Relaxed structures: Fm-3m NaBr(100) on Pnma LaAsTe(101)

3 cells of NaBr(100) on 1 of LaAsTe(101), with [011] along [010]; the film is strained by +4.3% and +0.4% in the plane and −0.7% along its normal. The learned potential PET-MAD placed the film on the substrate, for up to three pairs of terminations. DFT then relaxed up to 6 Å on each side of the interface, with the rest of the substrate held and the rest of the film rigid, and the same atoms of each slab alone.

The interface (16 As, 21 Br, 16 La, 21 Na and 16 Te atoms), relaxed in r2SCAN+rVV10:
90
Lattice="4.1834 0 0 0 13.0274 0 0 0 60.48" pbc="T T F"
Te 3.124 1.297 7.756
La 1.031 3.659 8.281
Te 1.055 6.737 8.995
As 3.126 10.321 9.817
La 1.04 12.833 9.856
As 3.119 4.44 10.383
As 1.038 2.943 11.066
La 3.142 7.63 11.294
As 1.037 10.194 11.345
Te 3.135 0.506 12.222
La 3.138 3.692 13.356
Te 1.046 6.168 13.413
Te 3.138 9.535 14.146
La 1.046 12.012 14.204
Te 1.046 2.138 15.306
As 3.138 5.563 16.123
La 1.046 8.066 16.162
As 3.138 12.712 16.607
As 1.046 11.23 17.233
La 3.138 2.849 17.679
As 1.046 5.352 17.718
Te 3.138 8.777 18.534
La 3.138 11.931 19.637
Te 1.046 1.379 19.694
Te 3.138 4.747 20.427
La 1.046 7.223 20.485
Te 1.046 10.376 21.587
As 3.138 0.774 22.404
La 1.046 3.278 22.443
As 3.138 7.924 22.889
As 1.046 6.442 23.514
As 1.046 0.564 23.999
La 3.138 11.088 23.96
Te 3.138 3.989 24.815
La 3.138 7.142 25.918
Te 1.046 9.618 25.975
Te 3.138 12.986 26.709
La 1.046 2.435 26.766
Te 1.045 5.596 27.817
As 3.136 8.991 28.714
La 1.045 11.538 28.792
As 3.136 3.119 29.138
As 1.044 1.638 29.795
La 3.136 6.268 30.151
As 1.045 8.824 30.31
Te 3.135 12.377 31.103
La 3.135 2.434 32.064
Te 1.043 4.906 32.182
Na 1.038 11.489 33.325
Br 1.044 1.5 34.2
Br 3.124 10.176 34.879
Na 1.03 8.171 35.206
Na 1.03 4.295 35.257
Br 3.121 6.159 35.368
Na 3.106 10.454 37.94
Br 1.013 3.753 38.037
Br 1.012 12.556 38.034
Na 3.102 1.548 38.117
Br 1.017 8.258 38.109
Na 3.107 6.098 38.17
Br 3.105 1.681 41
Na 1.013 3.852 41
Br 3.105 6.023 41
Na 1.013 8.194 41
Br 3.105 10.365 41
Na 1.013 12.537 41
Na 3.105 1.681 43.924
Br 1.013 3.852 43.924
Na 3.105 6.023 43.924
Br 1.013 8.194 43.924
Na 3.105 10.365 43.924
Br 1.013 12.537 43.924
Br 3.105 1.681 46.848
Na 1.013 3.852 46.848
Br 3.105 6.023 46.848
Na 1.013 8.194 46.848
Br 3.105 10.365 46.848
Na 1.013 12.537 46.848
Na 3.115 1.684 49.796
Br 1.011 3.848 49.758
Na 3.115 6.026 49.796
Br 1.011 8.191 49.758
Na 3.115 10.369 49.796
Br 1.011 12.533 49.758
Na 1.017 3.849 52.634
Na 1.017 8.192 52.634
Na 1.017 12.534 52.634
Br 3.106 1.676 52.755
Br 3.106 6.018 52.755
Br 3.106 10.361 52.755

The strained slab of Fm-3m NaBr(100) alone (21 Br and 21 Na atoms), relaxed in r2SCAN+rVV10:
42
Lattice="4.1834 0 0 0 13.0274 0 0 0 30.72" pbc="T T F"
Br 3.112 1.657 6.533
Br 3.102 5.997 6.542
Br 3.105 10.341 6.53
Na 1.015 8.178 6.649
Na 1.014 3.833 6.665
Na 1.022 12.512 6.657
Na 3.1 1.658 9.487
Br 1.008 3.831 9.533
Na 3.101 6.005 9.489
Br 1.007 8.176 9.527
Na 3.102 10.341 9.483
Br 1.008 12.512 9.524
Br 3.099 1.662 12.434
Na 1.008 3.833 12.434
Br 3.099 6.004 12.434
Na 1.008 8.175 12.434
Br 3.099 10.347 12.434
Na 1.008 12.518 12.434
Na 3.099 1.662 15.358
Br 1.008 3.833 15.358
Na 3.099 6.004 15.358
Br 1.008 8.175 15.358
Na 3.099 10.347 15.358
Br 1.008 12.518 15.358
Br 3.099 1.662 18.282
Na 1.008 3.833 18.282
Br 3.099 6.004 18.282
Na 1.008 8.175 18.282
Br 3.099 10.347 18.282
Na 1.008 12.518 18.282
Na 3.11 1.665 21.23
Br 1.006 3.829 21.192
Na 3.11 6.008 21.23
Br 1.006 8.172 21.192
Na 3.11 10.35 21.23
Br 1.006 12.514 21.192
Na 1.011 3.831 24.068
Na 1.011 8.173 24.068
Na 1.011 12.516 24.068
Br 3.101 1.657 24.19
Br 3.101 5.999 24.19
Br 3.101 10.342 24.19
